Relaxed surfaces of SnCd30Se22S10 (Cm)

Miller indices refer to the conventional cell with roughly a = 16.9 Å, b = 16.9 Å, c = 12.0 Å, beta = 90.0°. A slab's termination, or an adsorbate's site, needn't be the most stable one. Unless it was free, the lattice is the bulk crystal's, which may come from another functional.

A (11-1) slab (60 Cd, 20 S, 44 Se and 2 Sn atoms), relaxed in r2SCAN+rVV10 with the first 63 atoms held:
126
Lattice="11.9775 0 0 -0.001 16.9493 0 0 0 29.6402" pbc="T T F"
Cd 3.063 2.229 11.612
Se 7.525 4.291 11.595
Cd 2.93 6.471 11.64
S 7.526 8.519 11.637
Cd 8.978 10.59 11.622
S 1.442 12.662 11.636
S 7.535 12.683 11.649
Cd 2.971 14.659 11.6
Cd 9.006 14.754 11.648
Se 1.457 16.937 11.58
Se 7.484 16.892 11.601
Cd 8.939 2.102 11.716
Se 1.452 4.286 11.651
Cd 9.063 6.463 11.671
S 1.439 8.535 11.655
Cd 2.944 10.592 11.703
Cd 11.783 8.438 13.601
Se 4.51 6.421 13.73
S 4.514 10.588 13.715
S 10.466 10.618 13.693
Cd 6.064 12.63 13.721
Cd 11.902 12.683 13.661
Se 4.5 14.772 13.73
S 10.454 14.758 13.737
Se 10.492 2.123 13.802
Se 4.547 2.17 13.764
Cd 11.833 4.415 13.76
Cd 6.098 8.557 13.771
Cd 6.012 16.937 13.774
Cd 11.84 16.856 13.802
Cd 6.161 4.317 13.902
Se 10.251 6.424 13.97
Cd 8.861 10.502 15.67
Se 7.7 8.227 15.777
Cd 3.081 10.639 15.792
Se 1.45 12.69 15.808
S 7.553 12.678 15.809
Cd 3.013 2.107 15.899
Se 1.444 4.211 15.88
Se 7.747 4.511 15.947
Cd 3.051 6.263 15.887
Se 1.436 8.47 15.867
Cd 9.041 14.747 15.869
Cd 3.006 14.814 15.885
Se 1.451 16.927 15.89
Se 7.559 16.922 15.901
Cd 8.95 2.229 15.977
Se 10.398 6.384 17.82
Cd 6.133 8.442 17.798
Se 10.489 10.536 17.939
Se 4.55 10.56 17.941
Cd 6.086 12.705 17.889
S 10.483 2.115 18.047
Cd 6.158 4.202 17.955
Se 4.544 6.326 18.017
Sn 11.924 8.396 17.968
Cd 11.969 12.822 17.981
Se 4.519 14.822 18.012
S 10.464 14.847 17.985
Cd 6.068 0.005 18.071
Cd 11.911 0.013 18.064
Se 4.51 2.128 18.062
Cd 11.945 4.192 18.052
Se 1.299 4.246 7.114
Se 7.648 16.803 7.074
Se 1.33 8.503 7.174
Se 7.485 8.573 7.225
Se 1.235 12.673 7.213
S 7.476 4.406 7.305
Se 1.172 16.936 7.415
Cd 8.376 2.155 7.621
Se 8.16 13.111 7.713
Cd 2.588 6.361 7.825
Cd 2.595 10.612 7.933
Cd 2.527 14.743 7.926
Cd 2.525 2.168 7.964
Cd 8.699 6.43 7.971
Cd 8.757 10.65 7.999
Se 10.012 14.612 9.143
Cd 6.267 16.869 9.178
Cd 0.02 4.279 9.408
Cd 6.052 4.262 9.37
Cd 6.237 12.793 9.421
Se 4.59 2.057 9.482
Se 10.452 2.097 9.49
Se 4.524 6.426 9.532
Cd 0.065 8.449 9.464
Cd 6.133 8.546 9.482
Cd 11.882 12.711 9.506
Se 4.547 14.837 9.506
S 10.563 6.379 9.607
Se 4.573 10.694 9.597
Sn 11.666 16.706 9.556
S 10.607 10.515 9.7
S 1.499 0.022 20.094
S 7.583 0.033 20.115
S 1.485 4.178 20.105
S 7.573 4.205 20.117
Se 1.464 8.446 20.06
Se 7.524 8.412 20.093
Cd 3.098 10.654 20.127
Se 7.591 12.723 20.065
Se 1.512 12.76 20.118
Cd 2.981 2.101 20.236
Cd 9.051 2.126 20.175
Cd 3.042 6.176 20.153
Cd 9.066 6.262 20.182
Cd 3.043 14.944 20.231
Cd 9.082 14.923 20.159
Cd 9.042 10.536 20.296
Cd 5.664 0.065 21.698
Cd 11.618 0.061 21.741
Cd 5.632 4.188 21.664
Cd 11.589 4.178 21.731
Cd 5.534 8.413 21.732
Cd 5.585 12.731 21.719
Cd 11.455 8.386 21.841
Cd 11.558 12.743 21.833
S 4.44 2.119 22.292
S 10.399 2.119 22.32
S 10.396 6.25 22.333
Se 4.303 6.27 22.448
Se 4.324 10.583 22.432
Se 4.413 14.896 22.47
Se 10.336 14.901 22.476
Se 10.365 10.576 22.564

A (11-1) slab (60 Cd, 20 S, 44 Se and 2 Sn atoms), relaxed in r2SCAN+rVV10 with the first 62 atoms held:
126
Lattice="11.9775 0 0 -0.001 16.9493 0 0 0 29.3508" pbc="T T F"
Cd 3.074 2.18 11.402
Se 1.443 4.231 11.418
S 7.546 4.22 11.419
Se 7.692 16.718 11.387
Se 1.429 0.011 11.477
Cd 9.034 6.289 11.479
Cd 2.999 6.356 11.494
Se 1.444 8.468 11.499
Se 7.552 8.464 11.511
Cd 3.005 10.598 11.509
Se 1.436 12.702 11.49
Cd 3.043 14.754 11.497
Cd 8.942 10.72 11.587
Se 7.739 13.002 11.557
Se 10.39 14.875 13.43
Cd 6.125 16.933 13.408
Se 10.482 2.078 13.549
Cd 6.079 4.246 13.499
Se 4.543 2.102 13.551
Cd 11.962 4.363 13.591
Se 4.512 6.364 13.622
S 10.457 6.389 13.595
Cd 6.15 12.693 13.565
Se 4.536 14.817 13.626
Sn 11.916 16.887 13.578
Cd 6.06 8.496 13.681
Cd 11.903 8.504 13.674
Se 4.502 10.619 13.671
S 10.475 10.605 13.657
Cd 11.937 12.682 13.661
Cd 3.063 2.229 15.702
Se 1.452 4.286 15.741
Se 7.525 4.291 15.685
Cd 2.93 6.471 15.73
S 1.439 8.535 15.745
S 7.526 8.519 15.727
Cd 8.978 10.59 15.712
S 1.442 12.662 15.726
S 7.535 12.683 15.739
Cd 2.971 14.659 15.69
Cd 9.006 14.754 15.738
Se 1.457 16.937 15.67
Se 7.484 16.892 15.691
Cd 8.939 2.102 15.806
Cd 9.063 6.463 15.761
Cd 2.944 10.592 15.793
Cd 11.783 8.438 17.691
Se 4.51 6.421 17.82
S 4.514 10.588 17.805
S 10.466 10.618 17.783
Cd 6.064 12.63 17.811
Cd 11.902 12.683 17.751
Se 4.5 14.772 17.82
S 10.454 14.758 17.827
Se 10.492 2.123 17.892
Se 4.547 2.17 17.854
Cd 11.833 4.415 17.85
Cd 6.098 8.557 17.861
Cd 6.012 16.937 17.864
Cd 11.84 16.856 17.892
Cd 6.161 4.317 17.992
Se 10.251 6.424 18.06
Se 1.342 12.74 6.943
Se 1.366 8.465 7.005
Se 7.419 8.464 6.989
S 1.434 4.219 7.133
Se 7.348 12.81 7.06
S 7.428 0.023 7.151
S 1.452 0.089 7.183
S 7.463 4.224 7.187
Cd 8.587 2.095 7.722
Cd 2.583 6.324 7.711
Cd 2.588 10.628 7.73
Cd 8.582 10.662 7.719
Cd 2.537 14.874 7.694
Cd 2.614 2.166 7.794
Cd 8.609 6.332 7.771
Cd 8.618 14.91 7.903
Cd 11.783 16.923 9.046
Cd 11.931 4.243 9.154
Cd 11.965 8.422 9.235
Cd 11.93 12.846 9.171
Cd 6.112 0.074 9.309
S 10.501 2.161 9.344
Cd 6.076 4.177 9.271
Cd 6.098 8.506 9.251
S 4.553 2.126 9.37
Se 4.566 6.339 9.381
S 10.504 6.325 9.404
Se 10.516 10.603 9.439
Se 4.57 10.654 9.404
Cd 6.2 12.788 9.434
Se 4.518 14.89 9.359
Se 10.416 14.875 9.718
Cd 8.862 2.044 11.304
Cd 8.837 10.494 19.747
Se 1.583 12.652 19.827
Se 1.516 4.24 19.921
Se 7.691 8.21 19.917
Se 1.52 8.454 19.863
S 7.55 12.669 19.902
Cd 3.263 10.619 20.007
Cd 9.033 14.745 19.964
Se 1.492 16.898 19.967
Se 7.554 16.929 20.007
Cd 3.069 2.096 20.069
Cd 8.925 2.263 20.094
Se 7.697 4.54 20.085
Cd 3.208 6.251 20.105
Cd 3.116 14.81 20.089
Cd 5.74 8.4 21.545
Sn 11.574 8.362 21.472
Cd 11.644 12.788 21.49
Cd 11.443 0.006 21.612
Cd 5.685 4.204 21.624
Cd 11.576 4.163 21.62
Cd 5.7 12.676 21.572
Cd 5.584 16.946 21.688
Se 10.417 10.492 22.103
S 10.36 14.76 22.129
S 10.35 2.124 22.228
Se 4.456 10.538 22.302
Se 4.334 2.125 22.369
Se 4.392 6.354 22.397
Se 4.412 14.753 22.365
Se 10.69 6.436 22.645

A (111) slab (60 Cd, 20 S, 44 Se and 2 Sn atoms), relaxed in r2SCAN+rVV10 with the first 63 atoms held:
126
Lattice="11.9775 0 0 -0.0152 16.9607 0 0 0 29.6645" pbc="T T F"
Cd 8.847 10.789 11.516
Cd 3.006 2.08 11.596
Se 10.485 4.177 11.607
Cd 8.932 6.263 11.583
Se 4.536 8.518 11.578
Se 10.475 8.52 11.554
S 4.5 12.744 11.598
S 10.452 12.766 11.628
Cd 2.93 14.756 11.598
Cd 8.964 14.838 11.596
Se 4.487 16.878 11.621
S 10.461 16.893 11.607
Cd 8.943 2.002 11.718
Se 4.539 4.215 11.655
Cd 3.056 6.368 11.709
Cd 3.067 10.667 11.652
Cd 6.05 12.743 13.64
Cd 6.151 0.028 13.695
Se 1.437 2.103 13.7
Cd 6.072 8.574 13.722
Se 1.436 10.655 13.703
S 7.539 10.655 13.692
Cd 11.887 12.803 13.692
S 1.428 14.828 13.668
S 7.521 14.814 13.689
Cd 11.923 16.892 13.684
Cd 6.154 4.081 13.802
Se 1.445 6.332 13.767
Se 7.518 6.389 13.772
Cd 11.955 8.482 13.84
Cd 11.826 4.223 13.899
Se 7.74 2.037 14
Cd 2.957 14.868 15.665
Cd 3.044 2.099 15.751
Se 4.505 8.455 15.84
Cd 2.992 10.583 15.828
Cd 9.027 10.598 15.761
Se 4.486 12.738 15.782
S 10.44 12.731 15.768
Cd 8.992 14.82 15.759
Se 4.521 16.931 15.819
Se 10.391 0.167 15.877
Se 10.244 4.017 15.909
Se 4.503 4.257 15.906
Cd 9.056 6.317 15.943
S 10.45 8.482 15.865
Cd 2.923 6.347 15.952
Se 7.693 2.213 17.715
Sn 11.917 0.023 17.889
Cd 6.126 0.193 17.934
Cd 11.776 4.391 17.922
Se 1.437 10.582 17.941
Se 7.545 10.571 17.936
Cd 5.998 12.697 17.947
Cd 11.826 12.669 17.866
Se 1.442 14.891 17.943
Se 7.469 14.871 17.898
Se 1.429 2.124 17.958
Cd 6.091 4.22 18.042
S 1.432 6.337 18.015
S 7.518 6.355 17.999
Cd 6.053 8.401 17.972
Cd 11.896 8.407 17.98
Se 4.559 4.226 7.122
Se 4.628 8.501 7.091
Se 10.401 12.618 7.11
Se 4.538 16.842 7.129
S 10.579 4.154 7.196
Se 4.536 12.8 7.241
Se 10.627 8.514 7.329
S 10.522 16.915 7.331
Cd 3.382 2.047 7.794
Cd 9.472 6.241 7.845
Cd 3.407 6.4 7.806
Cd 3.387 10.609 7.781
Cd 9.324 14.774 7.795
Cd 9.427 2.062 7.861
Cd 3.154 14.836 7.968
Se 7.694 10.707 9.229
Cd 11.844 4.141 9.346
Cd 6.072 8.717 9.328
Cd 11.58 12.789 9.309
Cd 5.933 4.214 9.364
Se 7.429 6.393 9.436
Sn 11.918 8.524 9.41
Cd 6.032 12.695 9.434
Cd 5.939 16.823 9.352
Cd 11.851 16.807 9.44
Se 1.429 2.038 9.492
Se 7.444 2.06 9.528
Se 1.392 10.641 9.534
Se 1.425 6.383 9.563
S 1.334 14.724 9.638
S 7.471 14.829 9.551
Se 4.484 0.054 20.048
Cd 8.807 2.31 20.029
S 4.448 4.269 20.038
Se 10.511 0.065 20.05
S 10.433 4.289 20.092
Cd 2.89 6.292 20.138
Cd 8.918 6.348 20.135
Se 4.438 8.44 20.072
S 10.427 8.42 20.056
Se 4.436 12.705 20.086
Se 10.426 12.703 20.08
Cd 8.862 14.829 20.116
Cd 2.989 2.211 20.243
Cd 8.946 10.489 20.197
Cd 2.867 10.559 20.202
Cd 2.969 14.878 20.272
Cd 6.456 0.102 21.728
Cd 0.313 4.318 21.702
Cd 6.353 4.258 21.653
Cd 0.335 8.412 21.676
Cd 0.514 0.049 21.811
Cd 6.397 8.412 21.761
Cd 0.389 12.681 21.78
Cd 6.427 12.722 21.763
S 7.615 2.208 22.249
S 7.57 6.31 22.271
S 1.553 6.358 22.274
Se 7.656 14.902 22.438
Se 1.627 2.24 22.488
Se 1.571 10.522 22.488
Se 7.634 10.559 22.473
Se 1.62 14.825 22.517

A (010) slab (60 Cd, 20 S, 44 Se and 2 Sn atoms), relaxed in r2SCAN+rVV10 with the first 61 atoms held:
126
Lattice="12.0004 0 0 0.0161 16.9437 0 0 0 29.5098" pbc="T T F"
Se 10.536 2.045 11.626
Se 4.493 2.089 11.626
Cd 0.098 4.141 11.626
Cd 5.992 4.226 11.626
Se 4.544 6.427 11.626
Se 10.537 6.413 11.626
Cd 6.057 8.584 11.626
Sn 11.981 8.557 11.626
S 4.574 10.615 11.626
Se 10.663 10.717 11.626
Cd 6.019 12.716 11.626
Se 10.663 14.464 11.626
S 4.544 14.772 11.626
Cd 11.972 16.705 11.626
Cd 5.975 16.843 11.626
Se 1.412 12.725 13.43
Cd 9.026 14.739 13.6
Cd 8.983 2.094 13.747
Se 1.516 8.517 13.694
S 7.473 8.532 13.723
Cd 8.947 10.602 13.699
Cd 3.096 10.82 13.692
S 7.482 12.677 13.705
Cd 3.064 14.695 13.723
Se 1.527 4.233 13.812
Se 7.484 4.268 13.782
Cd 3.102 6.307 13.811
Cd 8.91 6.471 13.825
Se 1.583 16.906 13.758
Se 7.485 16.888 13.783
Cd 3.08 2.1 13.853
Cd 0.137 12.715 15.657
Cd 5.959 8.471 15.785
S 4.539 10.588 15.773
Se 10.494 10.634 15.82
Cd 5.981 12.709 15.756
S 4.541 14.829 15.829
Se 10.487 14.788 15.833
Cd 11.948 16.94 15.79
Cd 5.951 -0.001 15.933
S 4.531 2.116 15.945
Se 10.486 2.162 15.898
Se 10.479 6.316 15.885
S 4.533 6.357 15.889
Cd 11.94 8.468 15.928
Cd 5.973 4.237 15.962
Cd 0.129 4.244 16.061
Se 7.477 8.416 17.935
Cd 3.088 10.572 17.865
Se 1.536 12.705 17.906
Se 7.492 12.739 17.936
Cd 3.11 14.778 17.907
Cd 8.918 14.942 17.894
Se 1.508 0.045 18.024
S 7.465 0.06 17.995
Cd 8.939 2.131 18.019
Cd 3.088 2.348 18.026
S 7.474 4.205 18.013
Cd 3.056 6.223 17.995
Se 1.575 8.435 17.96
Cd 8.991 10.566 17.971
Se 10.345 2.062 7.071
Se 10.351 6.369 7.071
Se 10.345 14.732 7.144
Se 10.368 10.724 7.152
S 4.461 2.112 7.273
S 4.498 6.407 7.345
S 4.476 14.76 7.336
S 4.513 10.583 7.392
Cd 11.55 4.196 7.772
Cd 11.496 8.546 7.76
Cd 11.6 16.856 7.811
Cd 5.569 4.225 7.868
Cd 5.568 16.905 7.855
Cd 5.66 8.495 7.989
Cd 5.69 12.709 7.953
Cd 11.77 12.765 8.028
Cd 8.992 6.459 9.302
Cd 9.087 2.048 9.377
Cd 3.063 2.06 9.365
Se 1.535 4.241 9.439
Cd 3.096 6.348 9.414
Cd 9.054 10.633 9.418
Se 7.587 4.251 9.52
Se 1.491 8.53 9.54
Cd 3.145 10.817 9.477
Cd 3.09 14.679 9.453
Cd 9.153 14.719 9.508
Se 1.564 16.878 9.497
Se 7.558 16.866 9.518
S 7.583 8.535 9.582
S 7.558 12.674 9.598
Se 1.471 12.702 9.902
Cd 9.032 6.261 18.109
Se 1.401 4.253 18.324
Se 10.586 14.878 20.046
Sn 11.961 0.125 20.089
S 4.592 2.147 20.053
Se 10.719 2.337 20.052
Se 10.67 5.961 20.104
S 4.514 6.299 20.084
Se 10.586 10.493 20.064
Se 4.568 10.564 20.053
Se 4.62 14.883 20.069
Cd 6.104 0.128 20.182
Cd 6.044 4.273 20.172
Cd 0.028 8.19 20.187
Cd 6.026 8.335 20.2
Cd 0.156 12.598 20.162
Cd 6.115 12.686 20.219
Cd 8.664 2.206 21.683
Cd 2.779 2.476 21.708
Cd 8.695 6.319 21.679
Cd 2.589 10.489 21.725
Cd 2.604 14.748 21.656
Cd 2.68 6.16 21.838
Cd 8.633 10.502 21.762
Cd 8.575 14.925 21.794
Se 1.38 0.094 22.171
S 7.488 0.116 22.281
S 7.431 4.232 22.259
Se 1.394 8.363 22.418
Se 7.365 8.391 22.462
Se 1.375 12.679 22.472
Se 7.482 12.723 22.461
Se 1.716 4.206 23.08

A (100) slab (60 Cd, 20 S, 44 Se and 2 Sn atoms), relaxed in r2SCAN+rVV10 with the first 62 atoms held:
126
Lattice="12.0004 0 0 0 16.9338 0 0 0 29.5991" pbc="T T F"
Se 1.516 6.398 11.412
S 7.473 6.369 11.397
Sn 11.981 8.467 11.372
Se 1.516 10.535 11.412
S 7.473 10.565 11.397
Se 1.575 2.132 11.495
Se 7.477 2.157 11.513
Cd 11.94 4.165 11.462
Cd 5.959 4.308 11.459
Cd 5.959 12.626 11.459
Cd 11.94 12.769 11.462
Se 1.575 14.802 11.495
Se 7.477 14.776 11.513
Cd 5.967 0 11.558
Cd 11.964 0 11.696
Cd 8.91 6.268 13.459
Se 4.544 8.467 13.502
Se 10.537 8.467 13.517
Cd 8.91 10.666 13.459
S 4.536 0 13.63
S 4.533 4.204 13.573
Se 10.479 4.208 13.613
Cd 3.102 6.281 13.623
Cd 3.102 10.652 13.623
S 4.533 12.73 13.573
Se 10.479 12.726 13.613
Cd 9.018 1.975 13.663
Cd 3.056 2.097 13.706
Cd 3.056 14.837 13.706
Cd 9.018 14.959 13.663
Se 10.655 0 13.937
Cd 6.011 0 15.685
Se 1.403 1.805 15.677
S 7.474 2.079 15.724
Cd 0.129 4.031 15.686
Cd 5.973 4.13 15.693
Se 1.527 6.28 15.696
Se 7.484 6.31 15.662
Cd 5.992 8.467 15.703
Se 7.484 10.623 15.662
Se 1.527 10.653 15.696
Cd 5.973 12.804 15.693
Cd 0.129 12.903 15.686
S 7.474 14.854 15.724
Se 1.403 15.129 15.677
Cd 0.098 8.467 15.788
Cd 3.088 2.067 17.582
Cd 3.088 14.867 17.582
Se 10.655 0 17.685
S 4.566 0 17.787
Cd 8.939 2.073 17.799
S 4.531 4.148 17.813
Se 10.486 4.194 17.767
Cd 3.08 6.24 17.829
Cd 8.983 6.345 17.835
Se 4.493 8.467 17.841
Cd 8.983 10.589 17.835
Cd 3.08 10.694 17.829
Se 10.486 12.74 17.767
S 4.531 12.786 17.813
Cd 8.939 14.861 17.799
Se 10.536 8.467 17.884
Se 1.673 2.113 6.969
Se 7.535 2.178 7.017
Se 1.43 6.64 6.993
Se 1.43 10.294 6.993
Se 1.673 14.821 6.969
Se 7.535 14.756 7.017
S 7.551 6.367 7.238
S 7.551 10.567 7.238
Cd 0.549 4.359 7.544
Cd 0.549 12.575 7.544
Cd 6.355 0 7.71
Cd 0.438 0 7.776
Cd 6.33 4.3 7.83
Cd 6.407 8.467 7.773
Cd 6.33 12.634 7.83
Cd 3.012 6.446 8.936
Cd 3.012 10.488 8.936
Cd 8.926 2.124 9.241
Cd 2.984 2.224 9.218
Se 10.673 8.467 9.234
Cd 2.984 14.709 9.218
Cd 8.926 14.81 9.241
Se 10.519 4.227 9.278
Cd 9 6.371 9.29
Cd 9 10.563 9.29
Se 10.519 12.706 9.278
Se 4.429 0 9.43
S 4.417 4.346 9.444
S 4.502 8.467 9.387
S 4.417 12.588 9.444
Se 10.482 0 9.479
Cd 6.065 8.467 11.358
Cd 5.924 0 19.919
Sn 11.963 0 19.867
Se 1.511 2.105 19.893
S 7.419 2.077 19.856
Cd 5.921 4.146 19.945
Cd 5.921 12.788 19.945
Se 1.511 14.829 19.893
S 7.419 14.857 19.856
Cd 11.837 4.243 20.02
Se 1.515 6.288 19.981
Se 7.455 6.311 19.989
Se 1.515 10.646 19.981
Se 7.455 10.623 19.989
Cd 11.837 12.691 20.02
Cd 0.014 8.467 20.107
Cd 5.922 8.467 20.079
Cd 9.249 2.219 21.476
Cd 9.249 14.714 21.476
Cd 3.475 2.123 21.628
Cd 3.507 6.351 21.64
Cd 3.507 10.583 21.64
Cd 3.475 14.811 21.628
Cd 9.408 6.361 21.675
Cd 9.408 10.573 21.675
Se 10.594 0 22.069
S 4.649 4.217 22.131
S 4.649 12.717 22.131
S 4.614 8.467 22.242
Se 4.742 0 22.293
Se 10.617 4.175 22.357
Se 10.688 8.467 22.391
Se 10.617 12.759 22.357
